Relaxed structures from a DFT study of BC adsorbed on Si-terminated C54-TiSi2(111)

They can include metastable forms and reference structures, such as a clean host or a free molecule. Learned potentials proposed many of the starting structures, and made any amorphous part.

A slab (BCSi48Ti24), relaxed in rev-vdW-DF2 with the first 30 atoms held:
74
Lattice="11.8869 0 0 -3.2621 11.4608 0 0 0 20" pbc="T T F"
Si 0.07 2.651 6
Si 6.014 2.651 6
Si 2.945 6.471 6
Si 8.889 6.471 6
Si -0.123 10.292 6
Si 5.82 10.292 6
Si 3.042 1.896 6.934
Si 8.986 1.896 6.934
Si -0.026 5.716 6.934
Si 5.917 5.716 6.934
Si 2.849 9.536 6.934
Si 8.792 9.536 6.934
Ti 5.072 0.384 7.256
Ti 11.016 0.384 7.256
Ti 2.004 4.204 7.256
Ti 7.947 4.204 7.256
Ti -1.065 8.024 7.256
Ti 4.879 8.024 7.256
Ti -0.968 3.448 8.19
Ti 4.975 3.448 8.19
Ti 1.907 7.269 8.19
Ti 7.85 7.269 8.19
Ti -1.162 11.089 8.19
Ti 4.782 11.089 8.19
Si 1.062 1.936 8.512
Si 7.005 1.936 8.512
Si 3.937 5.757 8.512
Si 9.88 5.757 8.512
Si 0.868 9.577 8.512
Si 6.812 9.577 8.512
Si 0.953 5.022 9.44
Si 4.014 1.207 9.457
Si 9.929 1.198 9.452
Si 6.877 5.028 9.464
Si -2.138 8.844 9.452
Si 3.802 8.828 9.468
Si 8.848 3.436 9.715
Si 5.802 7.262 9.737
Si 2.727 11.071 9.734
Si 8.664 11.096 9.713
Si 2.919 3.444 9.753
Si -0.138 7.276 9.752
Si 5.894 2.703 10.532
Si 2.804 6.471 10.517
Si -0.227 10.333 10.535
Si 5.673 10.35 10.536
Si -0.044 2.674 10.589
Si 8.768 6.598 10.652
Ti -1.108 5.01 10.916
Ti 2.021 1.178 11.131
Ti 7.923 1.181 11.136
Ti 1.804 8.8 11.143
Ti 7.695 8.855 11.061
Ti 4.885 5.005 11.168
Ti 4.949 0.443 11.899
Ti 10.924 0.435 11.92
Ti 1.758 4.236 11.938
Ti 7.93 4.252 11.934
Ti -1.195 8.05 11.918
Ti 4.784 8.047 11.915
Si -2.299 10.324 12.19
Si 3.798 2.746 12.306
Si 9.832 2.653 12.27
Si 6.894 6.569 12.259
Si 3.646 10.361 12.256
Si 0.547 6.426 12.605
Si 2.988 6.471 12.847
Si 6.15 2.648 12.881
B -0.301 4.312 12.948
Si 0.035 10.225 12.896
Si 5.995 10.23 12.89
Si 0.446 2.284 13.004
C 10.05 4.389 12.986
Si 9.379 6.16 13.082

A slab (BCSi48Ti24), relaxed in rev-vdW-DF2 with the first 30 atoms held:
74
Lattice="11.8869 0 0 -3.2621 11.4608 0 0 0 20" pbc="T T F"
Si 0.07 2.651 6
Si 6.014 2.651 6
Si 2.945 6.471 6
Si 8.889 6.471 6
Si -0.123 10.292 6
Si 5.82 10.292 6
Si 3.042 1.896 6.934
Si 8.986 1.896 6.934
Si -0.026 5.716 6.934
Si 5.917 5.716 6.934
Si 2.849 9.536 6.934
Si 8.792 9.536 6.934
Ti 5.072 0.384 7.256
Ti 11.016 0.384 7.256
Ti 2.004 4.204 7.256
Ti 7.947 4.204 7.256
Ti -1.065 8.024 7.256
Ti 4.879 8.024 7.256
Ti -0.968 3.448 8.19
Ti 4.975 3.448 8.19
Ti 1.907 7.269 8.19
Ti 7.85 7.269 8.19
Ti -1.162 11.089 8.19
Ti 4.782 11.089 8.19
Si 1.062 1.936 8.512
Si 7.005 1.936 8.512
Si 3.937 5.757 8.512
Si 9.88 5.757 8.512
Si 0.868 9.577 8.512
Si 6.812 9.577 8.512
Si 3.974 1.214 9.438
Si 0.955 5.017 9.44
Si -2.08 8.827 9.422
Si 9.93 1.188 9.467
Si 6.857 5.029 9.464
Si 3.788 8.862 9.455
Si 2.912 3.44 9.722
Si 8.857 3.445 9.737
Si -0.131 7.247 9.736
Si 5.77 7.266 9.724
Si 2.709 11.105 9.707
Si 8.671 11.068 9.729
Si -0.054 2.649 10.531
Si 5.86 2.688 10.536
Si 2.809 6.532 10.521
Si -0.267 10.338 10.532
Si 8.849 6.454 10.725
Si 5.698 10.352 10.724
Ti 7.769 8.783 10.94
Ti 2 1.175 11.125
Ti 7.921 1.214 11.135
Ti -0.999 4.95 11.081
Ti 4.825 4.999 11.09
Ti 1.768 8.823 11.139
Ti 10.841 0.354 11.931
Ti 4.865 0.462 11.864
Ti 1.863 4.26 11.897
Ti 7.829 4.282 11.907
Ti -1.197 8.079 11.889
Ti 4.83 8.161 11.953
Si 6.62 6.45 12.228
Si 3.584 10.409 12.176
Si 3.812 2.76 12.266
Si 9.766 2.761 12.256
Si 0.718 6.545 12.323
Si -2.351 10.332 12.278
B 6.639 9.68 12.678
Si 0.192 2.595 12.888
Si 6.156 2.627 12.889
Si 3.076 6.474 12.863
C 6.874 8.201 12.9
Si 0.008 10.223 12.882
Si 8.604 7.419 13.202
Si 5.477 11.199 13.332

A slab (BCSi48Ti24), relaxed in rev-vdW-DF2 with the first 30 atoms held:
74
Lattice="11.8869 0 0 -3.2621 11.4608 0 0 0 20" pbc="T T F"
Si 0.07 2.651 6
Si 6.014 2.651 6
Si 2.945 6.471 6
Si 8.889 6.471 6
Si -0.123 10.292 6
Si 5.82 10.292 6
Si 3.042 1.896 6.934
Si 8.986 1.896 6.934
Si -0.026 5.716 6.934
Si 5.917 5.716 6.934
Si 2.849 9.536 6.934
Si 8.792 9.536 6.934
Ti 5.072 0.384 7.256
Ti 11.016 0.384 7.256
Ti 2.004 4.204 7.256
Ti 7.947 4.204 7.256
Ti -1.065 8.024 7.256
Ti 4.879 8.024 7.256
Ti -0.968 3.448 8.19
Ti 4.975 3.448 8.19
Ti 1.907 7.269 8.19
Ti 7.85 7.269 8.19
Ti -1.162 11.089 8.19
Ti 4.782 11.089 8.19
Si 1.062 1.936 8.512
Si 7.005 1.936 8.512
Si 3.937 5.757 8.512
Si 9.88 5.757 8.512
Si 0.868 9.577 8.512
Si 6.812 9.577 8.512
Si 3.824 8.849 9.445
Si 4.012 1.204 9.454
Si 9.932 1.189 9.452
Si 0.903 5.014 9.453
Si 6.876 5.034 9.466
Si -2.138 8.858 9.462
Si 2.917 3.441 9.718
Si 8.851 3.43 9.727
Si -0.17 7.264 9.733
Si 5.802 7.278 9.74
Si 8.672 11.097 9.722
Si 2.751 11.097 9.78
Si -0.071 2.697 10.544
Si 5.897 2.715 10.541
Si 2.786 6.422 10.493
Si 8.757 6.533 10.534
Si 5.698 10.31 10.514
Si -0.224 10.4 10.628
Ti 1.792 8.797 10.973
Ti 1.963 1.207 11.075
Ti 7.944 1.187 11.114
Ti -1.121 4.98 11.093
Ti 4.875 5.026 11.164
Ti 7.761 8.836 11.154
Ti 4.954 0.42 11.933
Ti 10.88 0.399 11.905
Ti 1.893 4.261 11.906
Ti 7.819 4.282 11.901
Ti 4.649 8.103 11.891
Ti -1.064 8.083 11.985
Si 3.838 2.711 12.228
Si -2.163 10.399 12.245
Si 9.776 2.73 12.258
Si 6.665 6.604 12.288
Si 0.607 6.339 12.417
Si 5.733 10.352 12.844
Si 0.24 2.572 12.9
Si 6.188 2.578 12.897
Si 3.076 6.371 12.906
Si 9.025 6.465 12.886
Si 3.271 10.145 12.897
C 2.653 8.307 13.011
B 1.097 8.2 13.085
Si 0.241 10.1 13.062

A slab (BCSi48Ti24), relaxed in rev-vdW-DF2 with the first 30 atoms held:
74
Lattice="11.8869 0 0 -3.2621 11.4608 0 0 0 20" pbc="T T F"
Si 0.07 2.651 6
Si 6.014 2.651 6
Si 2.945 6.471 6
Si 8.889 6.471 6
Si -0.123 10.292 6
Si 5.82 10.292 6
Si 3.042 1.896 6.934
Si 8.986 1.896 6.934
Si -0.026 5.716 6.934
Si 5.917 5.716 6.934
Si 2.849 9.536 6.934
Si 8.792 9.536 6.934
Ti 5.072 0.384 7.256
Ti 11.016 0.384 7.256
Ti 2.004 4.204 7.256
Ti 7.947 4.204 7.256
Ti -1.065 8.024 7.256
Ti 4.879 8.024 7.256
Ti -0.968 3.448 8.19
Ti 4.975 3.448 8.19
Ti 1.907 7.269 8.19
Ti 7.85 7.269 8.19
Ti -1.162 11.089 8.19
Ti 4.782 11.089 8.19
Si 1.062 1.936 8.512
Si 7.005 1.936 8.512
Si 3.937 5.757 8.512
Si 9.88 5.757 8.512
Si 0.868 9.577 8.512
Si 6.812 9.577 8.512
Si 0.932 5.02 9.436
Si -2.129 8.846 9.447
Si 3.998 1.2 9.471
Si 9.944 1.202 9.454
Si 6.902 5.021 9.458
Si 3.803 8.836 9.463
Si 2.906 3.428 9.72
Si 8.857 3.44 9.746
Si -0.149 7.263 9.73
Si 5.802 7.273 9.716
Si 2.724 11.083 9.724
Si 8.68 11.097 9.727
Si -0.048 2.667 10.533
Si 2.806 6.533 10.55
Si -0.256 10.348 10.544
Si 5.697 10.316 10.547
Si 5.877 2.675 10.619
Si 8.756 6.509 10.604
Ti 4.792 4.995 10.955
Ti 7.944 1.162 11.114
Ti -1.058 4.968 11.081
Ti 1.782 8.814 11.13
Ti 7.747 8.849 11.07
Ti 2.011 1.198 11.166
Ti 4.992 0.416 11.93
Ti 10.878 0.445 11.892
Ti 1.862 4.245 11.871
Ti 4.834 7.939 11.948
Ti -1.191 8.095 11.892
Ti 7.754 4.333 11.952
Si 0.731 6.535 12.229
Si 3.668 10.281 12.207
Si 9.713 2.727 12.268
Si 4.028 2.863 12.335
Si -2.307 10.4 12.267
Si 7.142 6.868 12.57
C 5.908 5.557 12.689
Si 0.166 2.63 12.897
B 5.653 4.133 12.938
Si 3.036 6.399 12.927
Si 5.979 10.234 12.919
Si 0.028 10.255 12.906
Si 9.376 6.196 12.987
Si 6.417 2.261 13.071

A slab (BCSi48Ti24), relaxed in rev-vdW-DF2 with the first 30 atoms held:
74
Lattice="11.8869 0 0 -3.2621 11.4608 0 0 0 20" pbc="T T F"
Si 0.07 2.651 6
Si 6.014 2.651 6
Si 2.945 6.471 6
Si 8.889 6.471 6
Si -0.123 10.292 6
Si 5.82 10.292 6
Si 3.042 1.896 6.934
Si 8.986 1.896 6.934
Si -0.026 5.716 6.934
Si 5.917 5.716 6.934
Si 2.849 9.536 6.934
Si 8.792 9.536 6.934
Ti 5.072 0.384 7.256
Ti 11.016 0.384 7.256
Ti 2.004 4.204 7.256
Ti 7.947 4.204 7.256
Ti -1.065 8.024 7.256
Ti 4.879 8.024 7.256
Ti -0.968 3.448 8.19
Ti 4.975 3.448 8.19
Ti 1.907 7.269 8.19
Ti 7.85 7.269 8.19
Ti -1.162 11.089 8.19
Ti 4.782 11.089 8.19
Si 1.062 1.936 8.512
Si 7.005 1.936 8.512
Si 3.937 5.757 8.512
Si 9.88 5.757 8.512
Si 0.868 9.577 8.512
Si 6.812 9.577 8.512
Si 0.926 5.018 9.442
Si 3.993 1.199 9.46
Si 9.924 1.197 9.459
Si 6.9 5.033 9.461
Si -2.142 8.85 9.456
Si 3.802 8.852 9.461
Si 2.9 3.436 9.717
Si 8.879 3.445 9.736
Si -0.149 7.279 9.708
Si 5.784 7.256 9.715
Si 2.73 11.093 9.749
Si 8.669 11.096 9.728
Si -0.073 2.672 10.544
Si 5.891 2.669 10.523
Si 8.809 6.523 10.541
Si -0.247 10.343 10.543
Si 2.809 6.543 10.609
Si 5.69 10.336 10.556
Ti 4.823 4.972 11.038
Ti 1.98 1.172 11.11
Ti -1.068 4.985 11.102
Ti 1.793 8.846 11.124
Ti 7.738 8.823 11.129
Ti 7.927 1.202 11.172
Ti 10.87 0.429 11.9
Ti 4.949 0.48 11.919
Ti 1.823 4.252 11.883
Ti 7.866 4.318 11.902
Ti 4.774 8.013 11.929
Ti -1.169 8.106 11.88
Si 0.798 6.584 12.178
Si 9.774 2.728 12.28
Si 3.747 2.754 12.262
Si 6.821 6.613 12.325
Si -2.309 10.396 12.262
Si 3.618 10.358 12.288
Si 0.217 2.573 12.908
Si 6.052 2.788 12.945
Si 9.2 6.392 12.917
Si 5.951 10.239 12.923
Si 0.03 10.284 12.907
B 5.981 4.854 13.046
Si 3.214 6.116 12.981
C 5.099 6.086 13.05
